Relaxed structures from a DFT study of the aqueous equilibrium [Cr(C6H5N3)(H2O)5]³⁺ ⇌ [Cr(C6H5N3)(OH)(H2O)4]²⁺ + H⁺; ligand, in any protonation state: benzotriazole

They can include metastable forms and fragments. Learned potentials proposed many of the starting structures.

A dissolved species (6 C, 1 Cr, 15 H, 3 N and 5 O atoms, charge +3, quartet), relaxed in B3LYP-D4 in a continuum of water:
30
pbc="F F F"
Cr -0.574 0.054 1.655
C 0.041 0.568 -2.501
C 0.742 0.396 -3.705
C 1.893 -0.371 -3.627
C 2.333 -0.947 -2.404
C 1.64 -0.777 -1.217
C 0.47 0.001 -1.282
N -0.46 0.387 -0.339
N -1.385 1.124 -0.892
N -1.102 1.24 -2.168
H 0.394 0.842 -4.637
H 2.483 -0.541 -4.53
H 3.249 -1.543 -2.404
H 1.977 -1.225 -0.283
O 1.327 0.603 1.936
O -1.114 1.963 1.893
O -0.698 -0.186 3.655
O 0.005 -1.842 1.453
O -2.486 -0.514 1.548
H -1.361 -0.809 4.002
H -1.637 2.385 1.187
H -2.701 -1.29 1
H -0.138 -2.429 2.218
H 2.028 -0.03 1.696
H -1.719 1.788 -2.771
H -1.532 2.199 2.741
H 1.604 1.476 1.605
H -3.163 0.163 1.363
H 0.126 -0.336 4.151
H -0.241 -2.347 0.657

A dissolved species (6 C, 1 Cr, 15 H, 3 N and 5 O atoms, charge +3, quartet), relaxed in B3LYP-D4 in a continuum of water:
30
pbc="F F F"
Cr 1.022 -0.053 1.32
C -0.73 -0.079 -2.533
C -1.809 -0.008 -3.427
C -3.054 0.196 -2.852
C -3.222 0.327 -1.446
C -2.155 0.258 -0.565
C -0.887 0.05 -1.138
N 0.378 -0.071 -0.602
N 1.255 -0.261 -1.55
N 0.615 -0.27 -2.697
H -1.669 -0.109 -4.503
H -3.934 0.26 -3.495
H -4.229 0.485 -1.052
H -2.285 0.359 0.511
O 1.66 -0.055 3.23
O 2.505 1.195 0.83
O -0.462 -1.289 1.827
O -0.15 1.5 1.762
O 2.167 -1.635 0.901
H -0.279 2.204 1.101
H 2.568 2.036 1.317
H 1.462 -0.833 3.782
H -1.097 -0.991 2.502
H 2.516 -1.723 -0.006
H 1.139 -0.41 -3.563
H 2.586 0.192 3.403
H 0.006 1.938 2.618
H 3.406 0.825 0.779
H 2.902 -1.827 1.511
H -0.228 -2.212 2.034

A dissolved species (6 C, 1 Cr, 15 H, 3 N and 5 O atoms, charge +3, quartet), relaxed in B3LYP-D4 in a continuum of water:
30
pbc="F F F"
Cr -1.047 -0.494 -1.261
C 1.819 -0.256 1.853
C 2.541 0.405 2.858
C 2.239 1.745 3.035
C 1.26 2.407 2.244
C 0.548 1.752 1.251
C 0.843 0.389 1.064
N 0.355 -0.574 0.204
N 0.958 -1.713 0.414
N 1.825 -1.54 1.384
H 3.29 -0.113 3.458
H 2.767 2.315 3.802
H 1.066 3.466 2.427
H -0.198 2.264 0.644
O -2.411 0.306 -0.039
O 0.268 -1.322 -2.514
O -2.425 -0.435 -2.733
O -0.403 1.307 -1.823
O -1.779 -2.29 -0.773
H 2.398 -2.33 1.691
H -3.24 0.594 -0.462
H -2.175 0.995 0.608
H -0.086 -1.746 -3.318
H 0.953 -1.917 -2.157
H -2.239 0.115 -3.515
H -2.788 -1.279 -3.056
H 0.044 1.375 -2.686
H -1.017 2.059 -1.753
H -2.117 -2.406 0.134
H -1.248 -3.079 -0.982

A dissolved species (6 C, 1 Cr, 15 H, 3 N and 5 O atoms, charge +3, quartet), relaxed in B3LYP-D4 in a continuum of water:
30
pbc="F F F"
Cr -0.486 -0.983 1.313
C 0.512 0.607 -2.486
C 0.97 1.611 -3.353
C 1.332 2.806 -2.751
C 1.244 2.998 -1.345
C 0.791 2.006 -0.492
C 0.421 0.787 -1.09
N -0.056 -0.406 -0.585
N -0.252 -1.26 -1.555
N 0.077 -0.674 -2.682
H 1.034 1.452 -4.429
H 1.696 3.627 -3.372
H 1.544 3.962 -0.928
H 0.725 2.156 0.585
O 1.31 -0.428 1.989
O -2.286 -1.597 0.704
O 0.263 -2.816 1.027
O -0.923 -1.549 3.199
O -1.259 0.813 1.705
H -0.01 -1.192 -3.56
H 1.83 0.286 1.58
H 1.404 -0.334 2.954
H -2.402 -1.918 -0.21
H -2.757 -2.222 1.285
H -0.175 -3.409 0.39
H 1.222 -2.895 0.878
H -0.967 -2.504 3.387
H -1.685 -1.134 3.64
H -0.889 1.319 2.451
H -2.228 0.89 1.753

A dissolved species with 12 outer waters (6 C, 1 Cr, 39 H, 3 N and 17 O atoms, charge +3, quartet), relaxed in B3LYP-D4 in a continuum of water:
66
pbc="F F F"
Cr 0.245 0.077 -0.395
C 2.866 1.028 2.819
C 3.266 1.807 3.917
C 2.448 2.882 4.228
C 1.275 3.174 3.479
C 0.882 2.404 2.395
C 1.706 1.31 2.069
N 1.642 0.345 1.087
N 2.657 -0.47 1.201
N 3.392 -0.081 2.22
H 4.167 1.574 4.486
H 2.707 3.525 5.072
H 0.667 4.033 3.77
H -0.017 2.63 1.826
O -1.176 0.371 0.986
O 1.72 -0.26 -1.659
O -1.158 -0.073 -1.817
O 0.254 2.057 -0.746
O 0.169 -1.886 -0.008
H 4.257 -0.619 2.469
H -1.862 1.016 0.714
H -1.609 -0.475 1.315
H 1.547 -0.774 -2.496
H 2.371 0.479 -1.863
H -0.899 0.189 -2.741
H -1.733 -0.884 -1.897
H 0.494 2.338 -1.68
H -0.63 2.448 -0.556
H -0.577 -2.124 0.607
H 0.076 -2.479 -0.808
O -2.727 -2.212 -2.11
H -3.285 -2.156 -2.901
H -3.345 -2.202 -1.333
O 1.154 -1.719 -3.815
H 0.652 -2.435 -3.352
H 1.881 -2.149 -4.291
O -1.957 -2.033 1.595
H -2.833 -2.159 1.156
H -2.033 -2.336 2.533
O -0.302 0.517 -4.288
H 0.238 -0.307 -4.36
H -0.917 0.516 -5.037
O 3.335 1.707 -2.303
H 2.612 2.249 -2.695
H 3.648 2.213 -1.538
O -4.799 0.674 0.419
H -4.064 1.286 0.225
H -5.54 1 -0.114
O -0.28 -3.354 -2.183
H -0.221 -4.321 -2.137
H -1.242 -3.128 -2.223
O -4.23 -1.974 0.114
H -4.49 -1.021 0.204
H -5.035 -2.492 0.267
O 0.939 2.686 -3.218
H 0.666 3.534 -3.599
H 0.499 1.977 -3.751
O -2.453 2.537 -0.147
H -2.828 2.671 -1.033
H -2.695 3.332 0.356
O -2.064 -2.816 4.201
H -2.079 -3.779 4.321
H -2.855 -2.501 4.667
O 5.673 -1.454 2.931
H 5.505 -2.363 3.229
H 6.322 -1.548 2.214

A dissolved species (6 C, 1 Cr, 14 H, 3 N and 5 O atoms, charge +2, quartet), relaxed in B3LYP-D4 in a continuum of water:
29
pbc="F F F"
Cr 1.4 -0.964 -0.388
C -1.964 0.998 1.33
C -3.104 1.816 1.28
C -3.435 2.312 0.029
C -2.668 2.009 -1.13
C -1.545 1.199 -1.078
C -1.198 0.688 0.186
N -0.173 -0.124 0.619
N -0.266 -0.314 1.906
N -1.321 0.342 2.342
H -3.684 2.044 2.174
H -4.311 2.956 -0.075
H -2.978 2.429 -2.089
H -0.96 0.962 -1.966
O 1.967 0.83 -1.131
O 1.001 -2.775 0.427
O 3.101 -1.745 -1.216
O 2.56 -0.529 1.286
O 0.333 -1.331 -1.858
H 0.821 -1.735 -2.593
H 2.216 1.519 -0.49
H 0.685 -3.461 -0.186
H 3.372 -1.052 1.397
H 3.06 -2.67 -1.513
H -1.558 0.311 3.335
H 1.689 -3.184 0.981
H 1.371 1.249 -1.776
H 2.102 -0.542 2.146
H 3.488 -1.238 -1.951

A dissolved species (6 C, 1 Cr, 14 H, 3 N and 5 O atoms, charge +2, quartet), relaxed in B3LYP-D4 in a continuum of water:
29
pbc="F F F"
Cr 0.722 -1.318 1.384
C -1.387 1.112 -1.085
C -2.505 1.74 -1.681
C -2.245 2.637 -2.7
C -0.915 2.922 -3.137
C 0.189 2.317 -2.566
C -0.059 1.396 -1.522
N 0.784 0.644 -0.77
N -0.002 -0.032 0.05
N -1.297 0.199 -0.085
H -3.521 1.523 -1.347
H -3.076 3.147 -3.192
H -0.775 3.64 -3.949
H 1.206 2.534 -2.9
O 0.796 0.076 2.827
O 0.714 -2.833 0.064
O -1.193 -1.705 1.815
O 2.52 -0.731 0.744
O 1.43 -2.638 2.754
H 1.52 0.726 2.774
H -0.018 0.579 3.009
H 1.106 -2.668 -0.812
H -0.142 -3.271 -0.093
H -1.745 -1.064 1.296
H -1.481 -1.672 2.745
H 2.369 -0.125 -0.029
H 3.166 -1.409 0.477
H 1.954 -2.293 3.498
H 1.886 -3.435 2.431

A dissolved species (6 C, 1 Cr, 14 H, 3 N and 5 O atoms, charge +2, quartet), relaxed in B3LYP-D4 in a continuum of water:
29
pbc="F F F"
Cr 1.364 -0.944 -0.364
C -2.021 0.982 1.345
C -3.154 1.809 1.29
C -3.451 2.341 0.045
C -2.656 2.066 -1.102
C -1.54 1.248 -1.045
C -1.229 0.699 0.213
N -0.22 -0.132 0.647
N -0.345 -0.357 1.925
N -1.406 0.294 2.354
H -3.755 2.016 2.176
H -4.32 2.994 -0.062
H -2.939 2.517 -2.055
H -0.932 1.034 -1.923
O 1.813 0.884 -1.109
O 1.021 -2.752 0.477
O 3.073 -1.686 -1.209
O 2.535 -0.46 1.288
O 0.286 -1.354 -1.816
H 0.761 -1.812 -2.526
H 1.736 0.99 -2.073
H 0.717 -3.454 -0.123
H 3.367 -0.954 1.387
H 3.081 -2.637 -1.415
H -1.667 0.236 3.34
H 1.724 -3.136 1.03
H 2.662 1.279 -0.846
H 2.101 -0.478 2.159
H 3.391 -1.232 -2.008

A dissolved species (6 C, 1 Cr, 14 H, 3 N and 5 O atoms, charge +2, quartet), relaxed in B3LYP-D4 in a continuum of water:
29
pbc="F F F"
Cr 1.363 -0.914 -0.42
C -2.045 0.927 1.337
C -3.198 1.726 1.299
C -3.529 2.248 0.059
C -2.749 1.988 -1.101
C -1.611 1.198 -1.062
C -1.266 0.66 0.192
N -0.229 -0.144 0.611
N -0.326 -0.368 1.892
N -1.396 0.258 2.337
H -3.788 1.923 2.195
H -4.416 2.879 -0.035
H -3.059 2.428 -2.051
H -1.014 0.995 -1.949
O 1.769 0.936 -1.136
O 1.042 -2.739 0.397
O 3.044 -1.608 -1.363
O 2.543 -0.444 1.229
O 0.283 -1.334 -1.867
H 0.79 -1.625 -2.642
H 1.723 1.047 -2.101
H 0.752 -3.433 -0.22
H 3.365 -0.953 1.332
H 3.861 -1.091 -1.257
H -1.639 0.196 3.327
H 1.75 -3.122 0.944
H 2.593 1.359 -0.839
H 2.103 -0.457 2.097
H 3.284 -2.537 -1.202

A dissolved species (6 C, 1 Cr, 14 H, 3 N and 5 O atoms, charge +2, quartet), relaxed in B3LYP-D4 in a continuum of water:
29
pbc="F F F"
Cr 0.587 1.569 -0.492
C -0.313 -2.554 0.111
C -0.92 -3.627 0.782
C -1.67 -3.294 1.898
C -1.816 -1.948 2.334
C -1.214 -0.89 1.672
C -0.446 -1.215 0.538
N 0.274 -0.453 -0.355
N 0.809 -1.22 -1.264
N 0.474 -2.466 -1.002
H -0.805 -4.656 0.438
H -2.169 -4.085 2.462
H -2.423 -1.746 3.219
H -1.326 0.14 2.006
O -1.422 1.831 -0.644
O 0.646 1.854 1.336
O 0.665 1.298 -2.557
O 0.798 3.572 -0.87
O 2.593 1.268 -0.442
H 0.937 0.403 -2.831
H 0.805 -3.215 -1.613
H -1.969 1.506 0.093
H -1.704 2.748 -0.805
H -0.194 2.134 1.73
H 1.207 1.919 -3.072
H 1.116 4.098 -0.115
H 1.326 3.847 -1.639
H 3.1 1.517 -1.234
H 3.053 1.664 0.319

A dissolved species (6 C, 1 Cr, 14 H, 3 N and 5 O atoms, charge +2, quartet), relaxed in B3LYP-D4 in a continuum of water:
29
pbc="F F F"
Cr -1.855 -0.054 0.437
C 2.074 -0.451 -1.294
C 3.46 -0.229 -1.331
C 3.979 0.516 -0.284
C 3.158 1.022 0.762
C 1.791 0.803 0.796
C 1.251 0.049 -0.263
N -0.03 -0.362 -0.554
N -0.032 -1.057 -1.658
N 1.205 -1.119 -2.11
H 4.082 -0.622 -2.136
H 5.051 0.722 -0.257
H 3.627 1.601 1.561
H 1.163 1.189 1.598
O -1.355 1.882 0.762
O -2.256 -2.007 0.06
O -2.635 0.546 -1.336
O -3.52 0.075 1.261
O -0.967 -0.516 2.199
H 1.4 -1.626 -2.975
H -1.074 2.111 1.665
H -2.019 2.543 0.501
H -1.937 -2.367 -0.788
H -3.194 -2.257 0.132
H -2.256 0.181 -2.155
H -3.6 0.449 -1.408
H -3.683 0.921 1.707
H -0.24 -1.163 2.21
H -1.587 -0.781 2.9

A dissolved species with 12 outer waters (6 C, 1 Cr, 38 H, 3 N and 17 O atoms, charge +2, quartet), relaxed in B3LYP-D4 in a continuum of water:
65
pbc="F F F"
Cr 0.401 0.194 -0.073
C -3.304 1.894 1.126
C -4.536 2.515 0.859
C -4.794 2.802 -0.472
C -3.867 2.486 -1.503
C -2.652 1.875 -1.239
C -2.378 1.582 0.11
N -1.31 0.98 0.736
N -1.528 0.919 2.021
N -2.705 1.455 2.272
H -5.242 2.752 1.656
H -5.737 3.284 -0.742
H -4.127 2.734 -2.535
H -1.946 1.631 -2.03
O 0.621 1.817 -1.251
O 0.339 -1.311 1.259
O 2.099 -0.639 -0.83
O 1.494 1.275 1.296
O -0.663 -0.731 -1.363
H -0.259 -1.593 -1.575
H 0.788 1.661 -2.223
H -0.512 -1.849 1.336
H 2.253 1.785 0.933
H 2.571 -1.247 -0.199
H -3.053 1.495 3.259
H 1.117 -1.933 1.184
H 1.385 2.374 -0.96
H 1.754 0.825 2.137
H 2.748 -0.074 -1.333
O -3.651 1.573 4.861
H -3.805 0.701 5.259
H -3.049 2.021 5.476
O -0.947 -0.095 -3.951
H -0.927 -0.951 -4.403
H -0.889 -0.311 -2.977
O -1.894 -2.652 1.473
H -2.352 -2.413 2.293
H -2.456 -2.289 0.738
O 3.859 -2.092 3.342
H 4.708 -1.625 3.309
H 3.187 -1.394 3.519
O 1.759 -0.274 3.489
H 1.038 -0.764 3.045
H 1.385 0.056 4.321
O 3.025 2.749 -0.373
H 3.466 2.238 -1.088
H 3.429 3.629 -0.359
O 2.499 -4.762 -0.612
H 2.038 -4.209 -1.288
H 3.314 -5.061 -1.044
O -3.1 -1.607 -0.712
H -3.686 -0.853 -0.547
H -2.226 -1.204 -0.984
O 1.253 1.4 -3.815
H 0.48 0.808 -4.033
H 1.159 2.183 -4.379
O 3.567 0.952 -2.37
H 4.348 0.619 -2.839
H 2.865 1.088 -3.049
O 2.674 -2.51 0.922
H 2.745 -3.398 0.497
H 3.216 -2.487 1.748
O 1.158 -2.932 -2.205
H 1.216 -2.974 -3.171
H 1.639 -2.117 -1.949
